Relaxed structures: I4/mmm SnF4(001) on F-43m CdS(110)

3 cells of SnF4(001) on 2 of CdS(110), with [100] along [1-10]; the film is strained by +2.0% and −3.9% in the plane and +0.7% along its normal. The learned potential PET-MAD placed the film on the substrate, for up to three pairs of terminations. DFT then relaxed up to 6 Å on each side of the interface, with the rest of the substrate held and the rest of the film rigid, and the same atoms of each slab alone.

The interface (22 Cd, 60 F, 22 S and 15 Sn atoms), relaxed in r2SCAN+rVV10:
119
Lattice="4.1451 0 0 0 11.7241 0 0 0 56" pbc="T T F"
S 2.08 1.59 7.052
S 2.08 7.452 7.052
Cd 0.007 0.443 7.701
Cd 0.007 6.305 7.701
Cd 2.078 2.964 9.149
Cd 2.078 8.827 9.149
S 0.005 4.418 9.318
S 0.005 10.28 9.318
S 2.076 1.511 11.29
S 2.076 7.373 11.29
Cd 0.003 0.048 11.384
Cd 0.003 5.91 11.384
Cd 2.072 2.931 13.394
S 0 4.396 13.394
Cd 2.072 8.793 13.394
S 0 10.258 13.394
Cd 0 0 15.466
S 2.072 1.466 15.466
Cd 0 5.862 15.466
S 2.072 7.327 15.466
Cd 2.072 2.931 17.539
S 0 4.396 17.539
Cd 2.072 8.793 17.539
S 0 10.258 17.539
Cd 0 0 19.612
S 2.072 1.466 19.612
Cd 0 5.862 19.612
S 2.072 7.327 19.612
Cd 2.072 2.931 21.684
S 0 4.396 21.684
Cd 2.072 8.793 21.684
S 0 10.258 21.684
S 2.113 1.431 23.745
Cd 0.036 5.984 23.66
S 2.11 7.439 23.832
Cd 0.041 11.68 23.771
S 0.081 4.395 25.634
Cd 2.154 2.963 25.794
S 0.077 10.28 25.912
Cd 2.15 8.794 26.07
Cd 0.104 0.51 27.476
Cd 0.114 6.066 27.46
S 2.177 1.771 27.99
S 2.185 7.258 28.067
F 0.167 4.483 29.373
F 0.156 9.019 29.732
F 0.143 0.055 29.859
F 0.175 6.518 31.086
F 0.171 2.523 31.19
F 2.248 4.529 31.24
Sn 0.176 4.526 31.273
F 2.247 8.433 31.512
Sn 0.174 8.471 31.524
F 2.236 0.651 31.59
Sn 0.162 0.594 31.673
F 0.202 10.386 32.088
F 0.184 4.548 33.157
F 0.18 8.171 33.394
F 0.175 0.851 33.543
F 2.26 2.647 33.533
F 2.261 6.428 33.537
F 2.271 10.419 33.548
F 2.264 0.641 35.429
F 0.193 2.593 35.429
Sn 2.265 2.595 35.429
F 2.264 4.549 35.429
F 0.193 6.501 35.429
Sn 2.265 6.503 35.429
F 2.264 8.457 35.429
F 0.193 10.409 35.429
Sn 2.265 10.411 35.429
F 2.264 2.595 37.332
F 2.264 6.503 37.332
F 2.264 10.411 37.332
F 0.192 0.641 37.355
F 0.192 4.55 37.355
F 0.192 8.458 37.355
Sn 0.193 0.641 39.257
F 2.265 0.639 39.257
F 0.192 2.595 39.257
Sn 0.193 4.549 39.257
F 2.265 4.547 39.257
F 0.192 6.503 39.257
Sn 0.193 8.457 39.257
F 2.265 8.455 39.257
F 0.192 10.411 39.257
F 0.192 0.641 41.16
F 2.265 2.596 41.182
F 0.192 4.549 41.16
F 2.265 6.504 41.182
F 0.192 8.457 41.16
F 2.265 10.412 41.182
F 2.264 0.641 43.084
F 0.193 2.593 43.085
Sn 2.265 2.595 43.085
F 2.264 4.549 43.084
F 0.193 6.501 43.085
Sn 2.265 6.503 43.085
F 2.264 8.457 43.084
F 0.193 10.409 43.085
Sn 2.265 10.411 43.085
F 2.263 2.595 44.978
F 2.263 6.503 44.978
F 2.263 10.411 44.978
F 0.186 0.643 45.117
F 0.186 4.551 45.117
F 0.186 8.459 45.117
Sn 0.184 0.639 47.01
F 2.257 0.637 47.039
F 0.196 2.594 47.006
Sn 0.184 4.547 47.01
F 2.257 4.545 47.039
F 0.196 6.502 47.006
Sn 0.184 8.455 47.01
F 2.257 8.453 47.039
F 0.196 10.41 47.006
F 0.176 0.646 48.889
F 0.176 4.554 48.889
F 0.176 8.462 48.889

The strained slab of I4/mmm SnF4(001) alone (60 F and 15 Sn atoms), relaxed in r2SCAN+rVV10:
75
Lattice="4.1451 0 0 0 11.7241 0 0 0 33.6" pbc="T T F"
F 0.227 0.41 7.134
F 0.226 4.958 7.246
F 0.23 8.339 7.398
F 0.229 2.633 8.633
Sn 0.227 0.674 8.989
F 2.3 0.706 8.97
F 2.3 4.523 9.048
Sn 0.227 4.569 9.078
F 2.304 8.477 9.218
F 0.233 10.432 9.213
Sn 0.231 8.462 9.265
F 0.235 6.503 9.477
F 0.228 0.835 10.867
F 0.229 4.326 10.95
F 2.305 2.596 11.165
F 2.306 6.488 11.169
F 0.231 8.54 11.157
F 2.305 10.48 11.165
F 2.306 0.66 13.055
F 0.234 2.612 13.056
Sn 2.307 2.614 13.055
F 2.306 4.568 13.055
F 0.234 6.52 13.056
Sn 2.307 6.522 13.055
F 2.306 8.476 13.055
F 0.234 10.428 13.056
Sn 2.307 10.43 13.055
F 0.234 0.66 14.98
F 2.306 2.613 14.958
F 0.234 4.568 14.98
F 2.306 6.521 14.958
F 0.234 8.476 14.98
F 2.306 10.429 14.958
Sn 0.234 0.66 16.883
F 2.307 0.658 16.883
F 0.233 2.614 16.883
Sn 0.234 4.568 16.883
F 2.307 4.566 16.883
F 0.233 6.522 16.883
Sn 0.234 8.476 16.883
F 2.307 8.474 16.883
F 0.233 10.43 16.883
F 0.233 0.659 18.786
F 2.306 2.614 18.808
F 0.233 4.567 18.786
F 2.306 6.522 18.808
F 0.233 8.475 18.786
F 2.306 10.43 18.808
F 2.306 0.66 20.71
F 0.234 2.612 20.711
Sn 2.307 2.614 20.711
F 2.306 4.568 20.71
F 0.234 6.52 20.711
Sn 2.307 6.522 20.711
F 2.306 8.476 20.71
F 0.234 10.428 20.711
Sn 2.307 10.43 20.711
F 2.305 2.613 22.604
F 2.305 6.521 22.604
F 2.305 10.429 22.604
F 0.228 0.661 22.743
F 0.228 4.569 22.743
F 0.228 8.477 22.743
Sn 0.226 0.658 24.636
F 0.237 2.612 24.632
Sn 0.226 4.566 24.636
F 0.237 6.521 24.632
Sn 0.226 8.474 24.636
F 0.237 10.428 24.632
F 2.298 0.656 24.665
F 2.298 4.564 24.665
F 2.298 8.472 24.665
F 0.217 0.665 26.515
F 0.217 4.573 26.515
F 0.217 8.481 26.515
